Relaxed structures: Fm-3m DyH2(111) on P63/mmc Mo2GaC(10-10)

7 cells of DyH2(111) on 2 of Mo2GaC(10-10), with [1-21] along [1-210]; the film is strained by +2.5% and −3.8% in the plane and +0.3% along its normal. The learned potential PET-MAD placed the film on the substrate, for up to three pairs of terminations. DFT then relaxed up to 6 Å on each side of the interface, with the rest of the substrate held and the rest of the film rigid, and the same atoms of each slab alone.

The interface (20 C, 28 Dy, 20 Ga, 56 H and 40 Mo atoms), relaxed in r2SCAN+rVV10:
164
Lattice="-6.0923 0 0 -3.0461 -13.104 0 0 0 38.4" pbc="T T F"
Ga -6.087 -3.276 6.581
Ga -3.041 -3.276 6.581
Mo -4.568 -5.174 7.695
Mo -1.522 -5.174 7.695
Mo -4.569 -1.374 7.696
Mo -1.523 -1.374 7.696
C -6.092 -6.538 8.12
C -3.046 -6.538 8.12
C -6.093 -0.015 8.118
C -3.047 -0.015 8.118
Mo -7.614 -12.046 9.1
Mo -4.568 -12.046 9.1
Mo -7.615 -7.614 9.102
Mo -4.569 -7.614 9.102
Ga -4.574 -3.276 9.45
Ga -1.527 -3.276 9.45
Ga -6.088 -9.827 9.645
Ga -3.041 -9.827 9.645
Mo -6.093 -5.424 10.104
Mo -3.047 -5.424 10.104
Mo -6.092 -1.129 10.102
Mo -3.046 -1.129 10.102
C -7.617 -12.976 10.88
C -4.57 -12.976 10.88
C -7.618 -6.684 10.881
C -4.572 -6.684 10.881
Mo -6.094 -11.865 11.825
Mo -3.048 -11.865 11.825
Mo -6.094 -7.795 11.827
Mo -3.048 -7.795 11.827
Ga -6.092 -3.275 11.843
Ga -3.046 -3.275 11.843
Ga -7.615 -9.828 12.657
Ga -4.569 -9.828 12.657
Mo -4.569 -5.379 12.657
Mo -1.523 -5.379 12.657
Mo -4.569 -1.173 12.657
Mo -1.523 -1.173 12.657
C -6.092 -6.552 13.536
C -3.046 -6.552 13.536
C -3.046 0 13.536
C 0 0 13.536
Mo -7.615 -11.931 14.415
Mo -4.569 -11.931 14.415
Mo -7.615 -7.725 14.415
Mo -4.569 -7.725 14.415
Ga -4.569 -3.276 14.415
Ga -1.523 -3.276 14.415
Ga -6.071 -9.828 15.105
Ga -3.072 -9.827 15.255
Mo -6.097 -5.321 15.25
Mo -3.049 -5.324 15.259
Mo -6.09 -1.224 15.266
Mo -3.055 -1.224 15.256
C -4.544 -6.428 16.218
C -1.558 -6.43 16.197
C -4.602 -0.115 16.202
C -1.499 -0.125 16.225
Mo -6.103 -12.091 17.029
Mo -6.103 -7.554 17.026
Mo -3.039 -11.963 17.08
Mo -3.038 -7.687 17.081
Ga -6.084 -3.281 17.196
Ga -3.042 -3.253 17.18
Ga -7.393 -9.824 17.461
Ga -4.781 -9.821 17.595
Mo -4.543 -5.344 17.946
Mo -1.544 -5.298 17.94
Mo -4.591 -1.236 17.967
Mo -1.495 -1.194 17.957
C -6.056 -6.389 18.856
C -3.062 -6.383 18.934
C -6.107 -0.134 18.941
C -3.01 -0.147 18.872
Ga -2.927 -9.814 19.239
Mo -7.578 -12.005 19.479
Mo -4.567 -11.847 19.49
Mo -4.561 -7.783 19.488
Mo -7.582 -7.613 19.478
Ga -6.295 -9.804 20.053
Dy -6.241 -4.326 20.812
H -4.147 -4.1 20.925
H -1.065 -2.317 20.916
Dy -3.182 -2.104 20.902
H -7.332 -6.464 20.951
H -4.27 -0.006 20.983
H -4.244 -11.655 21.279
H -4.238 -7.9 21.279
Dy -3.22 -5.958 21.659
Dy -0.16 -0.472 21.7
Dy -3.076 -9.772 21.99
H -2.075 -4.09 21.98
Dy -6.2 -11.689 22.199
Dy -6.201 -7.859 22.179
H -5.104 -2.315 22.161
H -5.337 -5.831 22.44
H -2.268 -0.594 22.475
H -8.365 -11.749 22.68
H -5.102 -9.769 22.718
H -2.276 -7.777 22.672
H -7.212 -9.763 23.106
H -3.231 -5.904 23.931
H -6.223 -4.094 24.024
H -3.147 -2.333 23.994
H -0.191 -0.489 23.958
H -3.243 -9.758 24.191
H -6.28 -11.682 24.33
H -6.282 -7.834 24.313
Dy -5.213 -2.279 24.731
Dy -5.289 -5.938 24.816
Dy -2.177 -4.135 24.792
Dy -2.242 -0.475 24.833
Dy -8.409 -11.689 24.873
Dy -5.304 -9.757 24.915
Dy -2.318 -7.826 24.866
H -4.263 -4.113 25.544
H -1.199 -2.298 25.548
H -4.366 -11.663 25.613
H -7.415 -9.753 25.619
H -4.367 -7.853 25.61
H -7.355 -5.997 25.585
H -4.317 -0.42 25.585
H -8.36 -11.626 27.047
H -5.314 -9.754 27.047
H -2.268 -7.882 27.047
H -5.314 -6.01 27.047
H -2.268 -4.138 27.047
H -5.314 -2.266 27.047
H -2.268 -0.394 27.047
Dy -4.337 -11.629 27.807
Dy -7.383 -9.757 27.807
Dy -4.337 -7.885 27.807
Dy -7.383 -6.013 27.807
Dy -4.337 -4.141 27.807
Dy -1.29 -2.269 27.807
Dy -4.337 -0.397 27.807
H -6.404 -11.623 28.592
H -3.358 -9.752 28.592
H -6.404 -7.88 28.592
H -3.358 -6.008 28.592
H -6.404 -4.136 28.592
H -3.358 -2.264 28.592
H -0.312 -0.392 28.592
H -4.356 -11.621 30.096
H -7.403 -9.749 30.096
H -4.357 -7.877 30.096
H -7.403 -6.005 30.096
H -4.356 -4.133 30.096
H -1.31 -2.261 30.096
H -4.356 -0.389 30.096
Dy -6.424 -11.624 30.784
Dy -3.378 -9.752 30.784
Dy -6.424 -7.88 30.784
Dy -3.378 -6.008 30.784
Dy -6.424 -4.136 30.784
Dy -3.378 -2.264 30.784
Dy -0.332 -0.392 30.784
H -8.478 -11.616 31.728
H -5.432 -9.744 31.728
H -2.386 -7.872 31.728
H -5.432 -6 31.728
H -2.386 -4.128 31.728
H -5.432 -2.256 31.728
H -2.386 -0.384 31.728

The strained slab of Fm-3m DyH2(111) alone (28 Dy and 56 H atoms), relaxed in r2SCAN+rVV10:
84
Lattice="-6.0923 0 0 -3.0461 -13.104 0 0 0 24" pbc="T T F"
H -4.135 -11.592 6.656
H -7.181 -9.72 6.656
H -4.135 -7.848 6.656
H -7.181 -5.976 6.656
H -4.135 -4.104 6.656
H -1.089 -2.232 6.656
H -4.135 -0.36 6.656
Dy -6.195 -11.592 7.614
Dy -3.149 -9.72 7.614
Dy -6.195 -7.848 7.614
Dy -3.149 -5.976 7.614
Dy -6.195 -4.104 7.614
Dy -3.149 -2.232 7.614
Dy -0.103 -0.36 7.614
H -8.276 -11.593 8.252
H -5.23 -9.721 8.252
H -2.184 -7.849 8.252
H -5.23 -5.977 8.252
H -2.184 -4.105 8.252
H -5.23 -2.233 8.252
H -2.184 -0.361 8.252
H -6.236 -11.594 9.756
H -3.189 -9.722 9.756
H -6.236 -7.85 9.756
H -3.189 -5.978 9.756
H -6.236 -4.106 9.756
H -3.189 -2.234 9.756
H -0.143 -0.362 9.756
Dy -8.314 -11.594 10.514
Dy -5.268 -9.722 10.514
Dy -2.222 -7.85 10.514
Dy -5.268 -5.978 10.514
Dy -2.222 -4.106 10.514
Dy -5.268 -2.234 10.514
Dy -2.222 -0.362 10.514
H -4.293 -11.593 11.288
H -7.339 -9.721 11.288
H -4.293 -7.849 11.288
H -7.339 -5.977 11.288
H -4.293 -4.105 11.288
H -1.247 -2.233 11.288
H -4.293 -0.361 11.288
H -8.334 -11.59 12.738
H -5.288 -9.718 12.738
H -2.242 -7.846 12.738
H -5.288 -5.974 12.738
H -2.242 -4.102 12.738
H -5.288 -2.23 12.738
H -2.241 -0.358 12.738
Dy -4.311 -11.592 13.498
Dy -7.357 -9.72 13.498
Dy -4.311 -7.848 13.498
Dy -7.357 -5.976 13.498
Dy -4.311 -4.104 13.498
Dy -1.264 -2.232 13.498
Dy -4.311 -0.36 13.498
H -6.378 -11.587 14.283
H -3.332 -9.715 14.283
H -6.378 -7.843 14.283
H -3.332 -5.971 14.283
H -6.378 -4.099 14.283
H -3.332 -2.227 14.283
H -0.286 -0.355 14.283
H -4.33 -11.585 15.787
H -7.377 -9.713 15.787
H -4.33 -7.841 15.787
H -7.377 -5.969 15.787
H -4.33 -4.097 15.787
H -1.284 -2.225 15.787
H -4.33 -0.353 15.787
Dy -6.398 -11.587 16.475
Dy -3.352 -9.715 16.475
Dy -6.398 -7.843 16.475
Dy -3.352 -5.971 16.475
Dy -6.398 -4.099 16.475
Dy -3.352 -2.227 16.475
Dy -0.306 -0.355 16.475
H -8.452 -11.58 17.42
H -5.406 -9.708 17.42
H -2.36 -7.836 17.42
H -5.406 -5.964 17.42
H -2.36 -4.092 17.42
H -5.406 -2.22 17.42
H -2.36 -0.348 17.42
